Relaxed structures from a DFT study of O2 on S's site in free-standing monolayer 1T-SnS2

They can include metastable forms and reference structures, such as a clean host or a free molecule. Learned potentials proposed many of the starting structures, and made any amorphous part.

A slab (O2S71Sn36, charge +2), relaxed in r2SCAN+rVV10:
109
Lattice="21.931 0 0 -10.9655 18.9928 0 0 0 19" pbc="T T F"
S 20.018 1.035 7.705
S 5.484 1.134 7.728
S 12.767 13.57 7.72
S -7.346 16.78 7.674
S 9.148 1.079 7.788
S 12.784 1.064 7.825
S 16.408 1.058 7.801
S 10.976 4.237 7.829
S 14.605 4.231 7.821
S 18.237 4.248 7.758
S 0.018 4.281 7.752
S 7.381 4.292 7.751
S -1.844 7.407 7.818
S 12.78 7.39 7.848
S 16.432 7.393 7.83
S -3.667 10.547 7.844
S 14.615 10.521 7.835
S -5.494 13.685 7.806
S -1.824 13.701 7.829
S -3.633 16.865 7.75
S 0.013 16.879 7.818
S 3.662 16.873 7.845
S 1.785 1.056 7.894
S 1.848 7.38 7.873
S 5.46 7.364 7.911
S 9.131 7.404 7.874
S 0.007 10.544 7.858
S 3.659 10.541 7.896
S 7.303 10.55 7.911
S 10.94 10.533 7.874
S 1.838 13.705 7.862
S 5.49 13.71 7.891
S 9.142 13.738 7.901
S 7.323 16.859 7.856
S 3.599 4.131 7.972
S 11.027 16.981 7.968
Sn -7.203 18.871 8.91
Sn 5.629 3.297 9.136
Sn 12.753 15.587 9.066
Sn 20.083 3.185 9.154
Sn -5.42 15.782 9.224
Sn -3.583 18.97 9.216
Sn 14.607 0 9.296
Sn 18.213 0.011 9.259
Sn 21.749 0.219 9.31
Sn 9.181 3.179 9.276
Sn 12.804 3.171 9.302
Sn 16.442 3.175 9.267
Sn 10.971 6.337 9.322
Sn 14.617 6.329 9.305
Sn 18.264 6.328 9.277
Sn -0.034 6.362 9.28
Sn 7.322 6.378 9.343
Sn -1.833 9.498 9.312
Sn 1.82 9.499 9.349
Sn 12.787 9.479 9.325
Sn 16.449 9.476 9.316
Sn -3.636 12.639 9.302
Sn 10.919 12.611 9.338
Sn 14.635 12.603 9.277
Sn 0.008 12.653 9.32
Sn -1.797 15.811 9.27
Sn 1.837 15.821 9.311
Sn 5.473 15.827 9.337
Sn 0.025 18.985 9.283
Sn 1.603 3.158 9.366
Sn 3.618 6.324 9.386
Sn 5.466 9.499 9.376
Sn 9.126 9.493 9.366
Sn 3.651 12.66 9.356
Sn 7.295 12.668 9.371
Sn 9.12 15.856 9.375
O -0.185 2.201 10.028
S -5.443 17.951 10.594
S 7.217 2.104 10.676
S 18.323 2.13 10.689
S -1.822 5.218 10.705
S -3.663 14.78 10.74
S -7.369 14.891 10.662
S -1.828 17.943 10.728
S 10.941 2.101 10.758
S 14.629 2.114 10.757
S 5.471 5.204 10.788
S 1.736 5.254 10.809
S 9.119 5.253 10.772
S 12.788 5.27 10.778
S 16.451 5.269 10.752
S -3.656 8.427 10.773
S -0.021 8.432 10.786
S 3.635 8.421 10.841
S 7.299 8.433 10.843
S 10.965 8.438 10.81
S 14.617 8.441 10.785
S -5.494 11.631 10.774
S -1.834 11.607 10.784
S 1.816 11.605 10.813
S 5.474 11.61 10.839
S 9.133 11.612 10.84
S 12.802 11.636 10.77
S -0.01 14.778 10.772
S 3.649 14.781 10.806
S 7.317 14.799 10.832
S 11.03 14.81 10.754
S 1.821 17.941 10.769
S 5.473 17.958 10.77
S 9.101 18.041 10.773
O -9.875 18.726 10.957
S 2.589 0.079 11.18
S 2.897 2.104 11.326

A slab (O2S71Sn36, charge +2), relaxed in r2SCAN+rVV10:
109
Lattice="21.931 0 0 -10.9655 18.9928 0 0 0 19" pbc="T T F"
S 20.167 1.095 7.634
S 0.044 4.332 7.74
S 1.943 1.031 7.779
S 16.386 1.032 7.838
S 18.288 4.284 7.812
S 12.667 1.096 7.899
S 3.684 4.221 7.895
S 14.601 4.226 7.934
S 1.855 7.441 7.947
S 5.504 1.026 8.02
S 7.314 4.195 7.991
S 10.948 4.217 7.991
S 5.489 7.365 7.968
S 9.151 7.352 7.988
S 12.805 7.38 8.005
S 16.454 7.429 7.987
S -1.819 7.466 7.951
S 7.315 10.483 7.98
S 10.995 10.52 8.019
S 3.66 10.579 8.039
S 9.153 13.637 8.009
S 9.116 1.029 8.064
S -3.643 10.607 8.09
S 0.018 10.619 8.079
S 14.638 10.581 8.073
S -5.476 13.741 8.141
S 5.498 13.717 8.077
S 12.791 13.735 8.099
S 7.367 16.835 8.085
S -7.339 16.862 8.095
S -3.649 16.873 8.142
S 10.853 16.872 8.115
S -1.804 13.749 8.16
S 1.872 13.776 8.163
S 0.047 16.873 8.154
S 3.829 16.898 8.224
Sn 18.366 0.173 9.046
Sn 14.433 0.13 9.248
Sn 0.078 0.188 9.192
Sn -1.701 3.21 9.164
Sn 1.766 3.159 9.233
Sn 16.5 3.241 9.301
Sn 0.019 6.373 9.349
Sn 5.45 3.163 9.435
Sn 12.777 3.21 9.428
Sn -3.62 6.348 9.38
Sn 3.641 6.299 9.402
Sn 14.646 6.35 9.443
Sn 3.65 0.015 9.458
Sn 10.907 0.003 9.547
Sn 9.115 3.165 9.487
Sn 7.304 6.302 9.451
Sn 10.973 6.317 9.468
Sn 5.471 9.432 9.464
Sn 9.161 9.43 9.462
Sn -5.464 9.508 9.524
Sn -1.813 9.522 9.518
Sn 1.838 9.5 9.494
Sn 12.82 9.473 9.5
Sn 7.324 12.509 9.465
Sn 11 12.587 9.513
Sn 9.136 15.614 9.518
Sn 7.283 0.004 9.562
Sn 3.677 12.631 9.568
Sn -7.307 12.669 9.578
Sn -3.648 12.675 9.614
Sn 0.015 12.675 9.614
Sn 5.614 15.696 9.63
Sn -5.493 15.833 9.609
Sn -1.826 15.83 9.633
Sn 12.76 15.852 9.567
Sn 1.856 15.832 9.668
O -0.006 2.147 9.967
O 9.147 18.72 10.409
S 18.399 2.131 10.629
S 14.749 2.043 10.81
S 3.506 2.135 10.836
S -1.761 5.185 10.767
S 1.759 5.181 10.795
S 11.008 2.128 10.942
S 12.842 5.246 10.924
S 16.496 5.244 10.852
S 5.448 5.253 10.9
S 9.141 5.262 10.937
S -3.626 8.389 10.943
S 0.016 8.405 10.927
S 3.642 8.373 10.924
S 7.313 8.397 10.923
S 10.985 8.396 10.948
S 9.161 11.52 10.945
S -9.334 18.112 10.885
S 7.267 2.133 10.966
S 14.642 8.409 10.963
S 5.502 11.518 10.967
S -5.486 11.596 11.043
S 1.863 11.596 11.031
S 12.795 11.572 11.006
S 7.354 14.516 11.025
S 10.957 14.73 11.021
S -5.552 17.977 11.018
S 1.924 18.034 10.971
S -1.811 11.594 11.053
S -7.359 14.813 11.053
S -3.662 14.786 11.09
S 0.03 14.79 11.108
S 3.75 14.808 11.091
S -1.83 17.966 11.059
S 6.576 17.806 11.3
S 8.62 17.527 11.366

A slab (O2S71Sn36, charge +2), relaxed in r2SCAN+rVV10:
109
Lattice="21.931 0 0 -10.9655 18.9928 0 0 0 19" pbc="T T F"
S 7.777 16.969 7.642
S 19.151 0.024 7.729
O 20.644 0.427 7.837
S 1.921 1.022 8.014
S 3.68 4.233 8.118
S -0.065 4.282 8.101
S 9.163 13.687 8.116
S 11.185 16.798 8.099
S 5.531 1.051 8.231
S 1.841 7.415 8.177
S 5.498 7.388 8.197
S 9.155 7.379 8.247
S 7.314 10.547 8.185
S 10.989 10.538 8.229
S 3.66 10.571 8.217
S 12.859 13.684 8.24
S 5.464 13.795 8.245
S -7.226 16.853 8.242
S 9.152 1.059 8.339
S 18.322 4.084 8.32
S 7.33 4.216 8.252
S 10.979 4.21 8.336
S 16.463 7.343 8.299
S -1.849 7.38 8.259
S 12.802 7.376 8.294
S -3.647 10.548 8.3
S 14.65 10.526 8.286
S -0.005 10.567 8.268
S -5.452 13.712 8.307
S -1.814 13.73 8.324
S 1.832 13.754 8.322
S -3.613 16.886 8.32
S 12.772 1.058 8.407
S 14.614 4.214 8.355
S 0.028 16.907 8.367
S 3.708 16.914 8.414
S 16.325 1.059 8.47
Sn 0.127 0.011 9.433
Sn 1.778 3.124 9.427
Sn 9.266 15.842 9.456
Sn 3.66 6.312 9.628
Sn 0.046 6.388 9.644
Sn 7.337 12.66 9.607
Sn -7.264 18.985 9.647
Sn 5.458 3.174 9.666
Sn 7.308 6.335 9.695
Sn -1.821 9.509 9.748
Sn 1.839 9.502 9.692
Sn 5.493 9.488 9.668
Sn 9.145 9.501 9.683
Sn 12.799 9.499 9.74
Sn 3.64 12.622 9.722
Sn 10.998 12.655 9.663
Sn -9.066 15.808 9.697
Sn 7.312 0.009 9.779
Sn 9.114 3.182 9.785
Sn 16.41 3.214 9.826
Sn -1.687 3.32 9.777
Sn -3.641 6.344 9.754
Sn 10.955 6.345 9.761
Sn 14.607 6.351 9.782
Sn -5.471 9.492 9.764
Sn -7.287 12.645 9.751
Sn -3.647 12.66 9.782
Sn -0.006 12.656 9.774
Sn -5.449 15.825 9.77
Sn -1.83 15.829 9.81
Sn 1.784 15.821 9.837
Sn 10.928 0.019 9.854
Sn 14.53 0.034 9.914
Sn 12.763 3.191 9.855
Sn 5.334 15.714 9.891
Sn 18.152 0.119 10.063
O -0.124 2.017 10.117
S 9.263 18.005 10.919
S 3.501 2.125 11.043
S 1.773 5.155 11.031
S 7.398 14.897 10.998
S 5.44 5.274 11.133
S 3.651 8.412 11.126
S 7.303 8.461 11.149
S 5.518 11.635 11.126
S 9.131 11.653 11.116
S 10.935 14.808 11.085
S -9.173 18.037 11.076
S 7.24 2.134 11.213
S -1.73 5.295 11.225
S 9.108 5.304 11.217
S -3.625 8.421 11.227
S 0.031 8.427 11.169
S 14.632 8.446 11.233
S 10.951 8.471 11.197
S -5.475 11.597 11.239
S -1.815 11.591 11.241
S 1.844 11.581 11.203
S 12.784 11.618 11.192
S -7.312 14.787 11.218
S -5.508 17.962 11.21
S 10.935 2.132 11.306
S 18.494 2.191 11.276
S 12.792 5.309 11.271
S 16.501 5.288 11.255
S 3.613 14.708 11.318
S -3.655 14.768 11.263
S -0.009 14.753 11.282
S -1.848 17.94 11.288
S 1.813 17.916 11.344
S 5.517 17.869 11.327
S 14.64 2.145 11.358

A slab (O2S71Sn36), relaxed in r2SCAN+rVV10:
109
Lattice="21.931 0 0 -10.9655 18.9928 0 0 0 19" pbc="T T F"
S 1.921 1.053 7.859
S -0.008 4.276 7.851
S 3.693 4.253 7.913
S 20.11 0.956 8.048
S 5.535 1.069 7.953
S 9.156 1.069 7.995
S 12.789 1.066 7.998
S 16.436 1.055 7.991
S 7.337 4.239 7.988
S 10.985 4.233 8.017
S 14.644 4.219 8.022
S 18.301 4.195 7.992
S -1.841 7.394 7.982
S 1.84 7.404 7.956
S 5.504 7.403 7.986
S 9.159 7.405 8.019
S 12.806 7.398 8.031
S 16.457 7.382 8.022
S -0.011 10.547 7.999
S 3.654 10.546 7.997
S -3.665 10.55 8.026
S 7.322 10.561 8.021
S 14.62 10.566 8.047
S -5.493 13.715 8.038
S -1.843 13.709 8.011
S 1.81 13.704 7.995
S 5.468 13.692 8.003
S 7.26 16.834 8.002
S -7.312 16.859 8.008
S -3.655 16.879 7.998
S -0.017 16.881 7.993
S 3.62 16.871 7.98
S 10.975 10.579 8.052
S 9.145 13.733 8.057
S 12.78 13.757 8.079
S 10.924 16.968 8.176
Sn 1.798 3.183 9.297
Sn 3.724 0.017 9.402
Sn 0.168 0.213 9.449
Sn -1.705 3.114 9.399
Sn 5.482 3.186 9.422
Sn 0.011 6.331 9.393
Sn 3.66 6.326 9.418
Sn 7.224 18.968 9.444
Sn 7.335 0.009 9.453
Sn 10.962 0.002 9.464
Sn 9.148 3.178 9.471
Sn 12.813 3.172 9.482
Sn 16.496 3.16 9.482
Sn -3.629 6.293 9.459
Sn 7.322 6.342 9.463
Sn 10.979 6.339 9.488
Sn 14.639 6.327 9.486
Sn -5.476 9.487 9.498
Sn -1.828 9.488 9.474
Sn 1.825 9.49 9.454
Sn 5.481 9.492 9.469
Sn 9.146 9.508 9.497
Sn 12.801 9.504 9.506
Sn 3.639 12.649 9.464
Sn -7.314 12.679 9.52
Sn -3.66 12.66 9.494
Sn -0.01 12.655 9.467
Sn 7.291 12.655 9.494
Sn 10.971 12.683 9.54
Sn -5.479 15.838 9.482
Sn -1.834 15.827 9.467
Sn 1.805 15.82 9.453
Sn 5.439 15.808 9.454
Sn 9.098 15.808 9.523
Sn 3.62 18.982 9.456
Sn -9.142 15.882 9.555
O 0.113 2.219 10.146
S 3.6 2.149 10.83
S 1.809 5.22 10.838
S 7.297 2.126 10.911
S 10.973 2.113 10.935
S 14.65 2.1 10.931
S 18.381 2.101 10.907
S -1.744 5.196 10.881
S 5.478 5.28 10.901
S 9.142 5.283 10.941
S 16.482 5.263 10.945
S -3.63 8.402 10.941
S 0.008 8.411 10.908
S 3.644 8.412 10.914
S 7.308 8.442 10.942
S -1.825 11.596 10.946
S 1.817 11.591 10.93
S 5.46 11.586 10.943
S -3.653 14.781 10.948
S -0.011 14.769 10.93
S 3.623 14.759 10.925
S -1.824 17.946 10.93
S 1.8 17.935 10.926
S 5.385 17.914 10.929
S -5.448 17.971 10.916
S -9.021 18.072 10.924
S 12.809 5.276 10.953
S 10.971 8.445 10.964
S 14.634 8.433 10.963
S -5.475 11.603 10.969
S 9.126 11.617 10.972
S 12.8 11.612 10.989
S 7.236 14.746 10.966
S -7.299 14.806 10.982
S 10.963 14.802 11.01
S 8.749 17.809 11.148
O 10.031 18.743 11.149

A slab (O2S71Sn36), relaxed in r2SCAN+rVV10:
109
Lattice="21.931 0 0 -10.9655 18.9928 0 0 0 19" pbc="T T F"
S 20.059 1.107 7.629
S 0.014 4.334 7.647
S 1.911 1.046 7.689
S 16.401 1.069 7.842
S 3.678 4.237 7.801
S 18.26 4.273 7.765
S 1.851 7.447 7.835
S -1.839 7.456 7.826
S 5.49 1.035 7.922
S 7.317 4.208 7.916
S 10.964 4.206 7.941
S 14.605 4.23 7.883
S 5.493 7.394 7.897
S 9.141 7.38 7.934
S 12.788 7.389 7.918
S 16.438 7.424 7.875
S -3.662 10.6 7.935
S 0.006 10.605 7.928
S 3.667 10.589 7.947
S 14.618 10.578 7.949
S 9.142 1.042 7.982
S 12.802 1.037 7.978
S 10.964 10.545 7.965
S 7.313 10.551 7.97
S -5.494 13.741 7.995
S -1.827 13.75 7.992
S 1.844 13.747 8.005
S 5.501 13.741 8.032
S 12.78 13.733 8.01
S -7.352 16.858 7.986
S -3.664 16.887 8.001
S 0.015 16.891 8.017
S 3.702 16.874 8.033
S 9.137 13.72 8.064
S 7.412 16.849 8.107
S 10.868 16.847 8.064
Sn 0.014 0.2 9.101
Sn -1.731 3.182 9.108
Sn 1.74 3.164 9.134
Sn 18.29 0.114 9.21
Sn 0.004 6.368 9.228
Sn 5.44 3.167 9.339
Sn 16.485 3.207 9.287
Sn -3.637 6.336 9.278
Sn 3.635 6.313 9.304
Sn 3.617 0.013 9.36
Sn 7.294 0.01 9.443
Sn 14.658 0.012 9.446
Sn 9.128 3.162 9.414
Sn 12.809 3.166 9.398
Sn 7.3 6.315 9.377
Sn 10.969 6.318 9.395
Sn 14.635 6.336 9.352
Sn -5.479 9.505 9.383
Sn -1.826 9.521 9.363
Sn 1.83 9.514 9.37
Sn 5.469 9.471 9.402
Sn 9.138 9.469 9.427
Sn 12.808 9.478 9.405
Sn -3.66 12.682 9.445
Sn 0.004 12.682 9.445
Sn 10.975 0.01 9.466
Sn 7.298 12.612 9.489
Sn 10.988 12.611 9.473
Sn 3.666 12.672 9.464
Sn 14.609 12.675 9.451
Sn -5.504 15.843 9.466
Sn -1.83 15.843 9.476
Sn 1.846 15.842 9.49
Sn 5.522 15.836 9.541
Sn 12.739 15.858 9.492
Sn 9.156 15.71 9.647
O 0.004 2.187 9.896
O 9.228 18.769 10.311
S 3.505 2.156 10.732
S 18.399 2.183 10.669
S -1.761 5.212 10.669
S 1.755 5.202 10.686
S 14.695 2.154 10.835
S 5.436 5.262 10.807
S 12.82 5.276 10.846
S 16.493 5.281 10.778
S -3.631 8.41 10.807
S -0.001 8.417 10.788
S 3.621 8.384 10.823
S 14.645 8.414 10.848
S -9.306 18.126 10.788
S 7.254 2.134 10.865
S 10.975 2.132 10.894
S 9.127 5.271 10.862
S 7.293 8.401 10.866
S 10.978 8.409 10.872
S 5.456 11.535 10.917
S 9.144 11.539 10.928
S 12.822 11.543 10.911
S -5.481 11.599 10.892
S -1.827 11.598 10.884
S 1.825 11.593 10.892
S -7.331 14.808 10.932
S -3.666 14.785 10.928
S 0.001 14.78 10.936
S -5.542 17.978 10.891
S -1.838 17.96 10.928
S 1.864 17.966 10.935
S 5.626 18.037 10.87
S 7.255 14.642 11.018
S 11.05 14.634 11.003
S 3.661 14.781 10.962
S 9.25 17.493 11.371

A slab (O2S71Sn36), relaxed in r2SCAN+rVV10:
109
Lattice="21.931 0 0 -10.9655 18.9928 0 0 0 19" pbc="T T F"
S 19.541 0.732 7.609
S 16.228 1.035 8.207
S 7.182 16.703 8.207
S 1.95 1.086 8.288
S 14.609 4.226 8.308
S 18.388 4.17 8.258
S 0.087 4.312 8.288
S 16.475 7.379 8.33
S 9.136 13.705 8.307
S 12.8 13.745 8.33
S 10.977 17.006 8.257
S 12.707 1.044 8.391
S 5.527 1.081 8.425
S 3.701 4.248 8.408
S 7.327 4.232 8.447
S 10.961 4.221 8.411
S -1.785 7.401 8.37
S 1.871 7.413 8.425
S 5.501 7.396 8.447
S 9.144 7.39 8.414
S 12.796 7.39 8.364
S 0.012 10.55 8.445
S 7.307 10.548 8.411
S -3.636 10.558 8.401
S 10.97 10.553 8.363
S 14.635 10.56 8.366
S 5.429 13.649 8.391
S -5.468 13.731 8.401
S -1.829 13.717 8.448
S 3.581 16.84 8.375
S -7.277 16.914 8.37
S -3.651 16.895 8.446
S 9.123 1.061 8.454
O 20.73 1.418 8.534
S 3.652 10.537 8.453
S 1.807 13.693 8.45
S -0.032 16.877 8.451
Sn 7.184 18.921 9.496
Sn 16.498 3.137 9.664
Sn 9.138 15.886 9.664
Sn 3.689 0.027 9.843
Sn 0.104 0.172 9.757
Sn -1.627 3.17 9.758
Sn 1.81 3.156 9.79
Sn 12.814 3.164 9.84
Sn -3.614 6.275 9.756
Sn 0.04 6.348 9.842
Sn 14.648 6.318 9.789
Sn -5.468 9.482 9.827
Sn 12.807 9.505 9.822
Sn -7.316 12.683 9.827
Sn 7.319 12.682 9.839
Sn 10.968 12.693 9.789
Sn 5.447 15.784 9.806
Sn -9.167 15.892 9.755
Sn 3.599 18.984 9.806
Sn 7.314 0.012 9.921
Sn 10.945 0.005 9.914
Sn 5.487 3.185 9.904
Sn 9.149 3.177 9.913
Sn 3.673 6.325 9.903
Sn 7.331 6.343 9.905
Sn 10.987 6.338 9.859
Sn -1.825 9.486 9.878
Sn 1.839 9.494 9.921
Sn 5.497 9.501 9.913
Sn 9.155 9.513 9.859
Sn 3.648 12.643 9.913
Sn -3.662 12.659 9.888
Sn -0.009 12.652 9.92
Sn -5.491 15.836 9.878
Sn -1.841 15.825 9.92
Sn 1.805 15.815 9.895
O 0.092 2.164 10.585
S 18.42 2.016 10.994
S 9.128 18.111 10.994
S 14.697 2.12 11.239
S 16.504 5.208 11.2
S 7.356 14.834 11.238
S 10.934 14.855 11.199
S 5.531 17.966 11.177
S 3.591 2.122 11.317
S -1.765 5.199 11.264
S 1.805 5.215 11.317
S 12.841 5.279 11.294
S -3.647 8.373 11.282
S 14.643 8.423 11.277
S 10.997 8.46 11.314
S -5.501 11.597 11.311
S 9.164 11.648 11.293
S 12.787 11.636 11.276
S -7.366 14.815 11.282
S 3.664 14.78 11.347
S 1.839 17.942 11.347
S -9.173 18.031 11.264
S 7.302 2.127 11.384
S 10.995 2.128 11.36
S 5.497 5.285 11.378
S 9.171 5.296 11.361
S -0.001 8.418 11.352
S 3.665 8.427 11.383
S 7.344 8.461 11.361
S -1.844 11.587 11.364
S 1.827 11.6 11.391
S 5.512 11.624 11.359
S -3.681 14.769 11.364
S -0.009 14.768 11.384
S -5.504 17.949 11.353
S -1.835 17.941 11.391

A slab (O2S71Sn36, charge +1, net moment 1 μB), relaxed in r2SCAN+rVV10:
109
Lattice="21.931 0 0 -10.9655 18.9928 0 0 0 19" pbc="T T F"
S 1.927 1.059 7.803
S -0.009 4.276 7.824
S 5.536 1.066 7.921
S 16.398 1.076 7.888
S 3.689 4.252 7.885
S 1.838 7.405 7.941
S 9.139 13.684 7.941
S 7.27 16.842 7.894
S 3.629 16.878 7.948
S 20.121 0.948 7.973
S 9.157 1.063 7.971
S 12.781 1.067 7.962
S 7.335 4.234 7.956
S 10.983 4.23 7.984
S 14.637 4.224 7.985
S 18.302 4.192 7.96
S -1.841 7.392 7.971
S 5.499 7.399 7.958
S 9.158 7.395 7.982
S 12.807 7.394 8.002
S 16.459 7.378 8.005
S -0.01 10.55 7.99
S 3.654 10.549 7.979
S 7.316 10.543 7.973
S -3.663 10.55 8.011
S 10.977 10.563 8.003
S 14.62 10.564 8.022
S -5.494 13.716 8.013
S -1.839 13.711 7.998
S 1.815 13.709 7.981
S 5.472 13.693 7.959
S 12.776 13.757 8.033
S -7.323 16.866 7.974
S -3.655 16.879 7.978
S -0.008 16.883 7.98
S 10.91 16.976 8.098
Sn 1.799 3.187 9.263
Sn 9.093 15.757 9.339
Sn 7.199 18.99 9.262
Sn 3.725 0.023 9.363
Sn 7.334 0.008 9.43
Sn 10.961 0.003 9.446
Sn 14.578 0.001 9.401
Sn 0.181 0.218 9.37
Sn -1.706 3.127 9.355
Sn 5.482 3.184 9.389
Sn 9.145 3.175 9.441
Sn 12.804 3.175 9.448
Sn 16.482 3.174 9.428
Sn -3.629 6.3 9.444
Sn 0.011 6.337 9.381
Sn 3.66 6.326 9.396
Sn 7.32 6.335 9.431
Sn 1.823 9.491 9.442
Sn 5.479 9.484 9.442
Sn 3.635 12.647 9.445
Sn 7.292 12.632 9.425
Sn 1.804 15.817 9.44
Sn 5.438 15.801 9.394
Sn 10.977 6.335 9.458
Sn 14.635 6.33 9.463
Sn -5.474 9.489 9.481
Sn -1.829 9.492 9.465
Sn 9.145 9.493 9.453
Sn 12.803 9.497 9.476
Sn -7.31 12.675 9.49
Sn -3.659 12.66 9.478
Sn -0.012 12.654 9.46
Sn 10.974 12.66 9.471
Sn -5.479 15.835 9.456
Sn -1.835 15.826 9.453
Sn -9.141 15.873 9.503
O 0.095 2.195 10.094
S 18.391 2.027 10.823
S 3.586 2.137 10.797
S 1.802 5.212 10.817
S 5.488 17.929 10.847
S 7.292 2.123 10.885
S 10.98 2.112 10.911
S 14.669 2.087 10.884
S -1.753 5.179 10.862
S 16.487 5.244 10.92
S 5.475 5.274 10.874
S 9.142 5.28 10.911
S 12.812 5.27 10.926
S -3.633 8.401 10.93
S 0.006 8.41 10.9
S 3.648 8.417 10.897
S 7.311 8.444 10.909
S 10.969 8.449 10.931
S 14.632 8.434 10.943
S -5.482 11.607 10.949
S -1.828 11.599 10.936
S 1.824 11.597 10.919
S 5.48 11.609 10.909
S 9.126 11.632 10.912
S -7.32 14.81 10.948
S -3.661 14.783 10.93
S -0.005 14.772 10.921
S 3.651 14.772 10.897
S 7.292 14.798 10.876
S 10.906 14.838 10.92
S -1.821 17.944 10.913
S 1.84 17.936 10.902
S -5.47 17.967 10.887
S -9.074 18.069 10.876
S 12.786 11.626 10.951
O 9.997 18.736 11.132
S 8.761 17.793 11.197

A slab (O2S71Sn36, charge +1, net moment 1 μB), relaxed in r2SCAN+rVV10:
109
Lattice="21.931 0 0 -10.9655 18.9928 0 0 0 19" pbc="T T F"
S 0.013 4.302 7.641
S 1.926 1.034 7.674
S 20.099 1.022 7.673
S 16.323 1.107 7.697
S 3.683 4.236 7.769
S 14.598 4.246 7.836
S 18.276 4.239 7.752
S -1.835 7.426 7.816
S 1.849 7.427 7.813
S 5.508 1.042 7.865
S 9.139 1.049 7.915
S 12.769 1.05 7.89
S 7.321 4.219 7.869
S 10.96 4.221 7.888
S 5.496 7.396 7.861
S 9.145 7.389 7.895
S 12.79 7.396 7.892
S 16.444 7.405 7.862
S 7.318 10.549 7.922
S 10.972 10.549 7.931
S -3.659 10.578 7.91
S 0.005 10.581 7.894
S 3.67 10.577 7.905
S 14.62 10.571 7.929
S -1.828 13.731 7.941
S 1.843 13.732 7.941
S -7.338 16.859 7.94
S -3.661 16.88 7.942
S 0.007 16.885 7.943
S 3.683 16.875 7.933
S -5.493 13.729 7.957
S 5.508 13.733 7.958
S 9.145 13.693 7.964
S 12.781 13.739 7.979
S 7.398 16.861 7.976
S 10.889 16.891 8.035
Sn 18.14 0.132 9.004
Sn 0.094 0.196 9.144
Sn -1.719 3.16 9.111
Sn 1.77 3.167 9.117
Sn 16.463 3.218 9.236
Sn 0.008 6.352 9.222
Sn 3.674 0.014 9.312
Sn 14.59 0.01 9.337
Sn 5.459 3.173 9.297
Sn 12.792 3.176 9.337
Sn -3.632 6.323 9.27
Sn 3.645 6.315 9.277
Sn 7.305 6.322 9.34
Sn 14.629 6.339 9.33
Sn -1.823 9.506 9.345
Sn 1.831 9.502 9.34
Sn 7.31 0.008 9.384
Sn 10.956 0.007 9.393
Sn 9.129 3.168 9.361
Sn 10.968 6.325 9.36
Sn -5.472 9.495 9.367
Sn 5.474 9.473 9.363
Sn 9.141 9.472 9.387
Sn 12.809 9.48 9.384
Sn 7.3 12.611 9.42
Sn 10.994 12.609 9.427
Sn -7.306 12.665 9.424
Sn -3.652 12.667 9.408
Sn 0.002 12.667 9.396
Sn 3.657 12.661 9.405
Sn -5.482 15.833 9.42
Sn -1.828 15.832 9.413
Sn 1.828 15.829 9.411
Sn 5.491 15.826 9.432
Sn 9.163 15.696 9.471
Sn -9.147 15.851 9.456
O 0.029 2.168 9.892
S 18.389 2.067 10.593
S 3.529 2.14 10.698
S -1.765 5.177 10.667
S 1.767 5.194 10.67
S 5.615 18.032 10.744
O 9.497 18.826 10.666
S 7.266 2.129 10.815
S 10.978 2.125 10.832
S 14.693 2.124 10.755
S 5.446 5.263 10.773
S 9.13 5.272 10.821
S 12.819 5.267 10.81
S 16.496 5.252 10.756
S -3.627 8.394 10.794
S 0.003 8.403 10.77
S 3.63 8.393 10.794
S 7.298 8.416 10.83
S 10.975 8.421 10.844
S 14.646 8.413 10.832
S 1.829 11.593 10.848
S -5.516 17.972 10.844
S -9.233 18.099 10.778
S -5.472 11.594 10.867
S -1.82 11.592 10.851
S 5.468 11.569 10.865
S 9.141 11.577 10.876
S 12.816 11.568 10.884
S 7.282 14.719 10.916
S 11.013 14.701 10.934
S -7.316 14.804 10.901
S -3.654 14.779 10.882
S 0.006 14.776 10.875
S 3.664 14.789 10.883
S -1.83 17.952 10.867
S 1.86 17.959 10.855
S 9.133 17.474 11.359
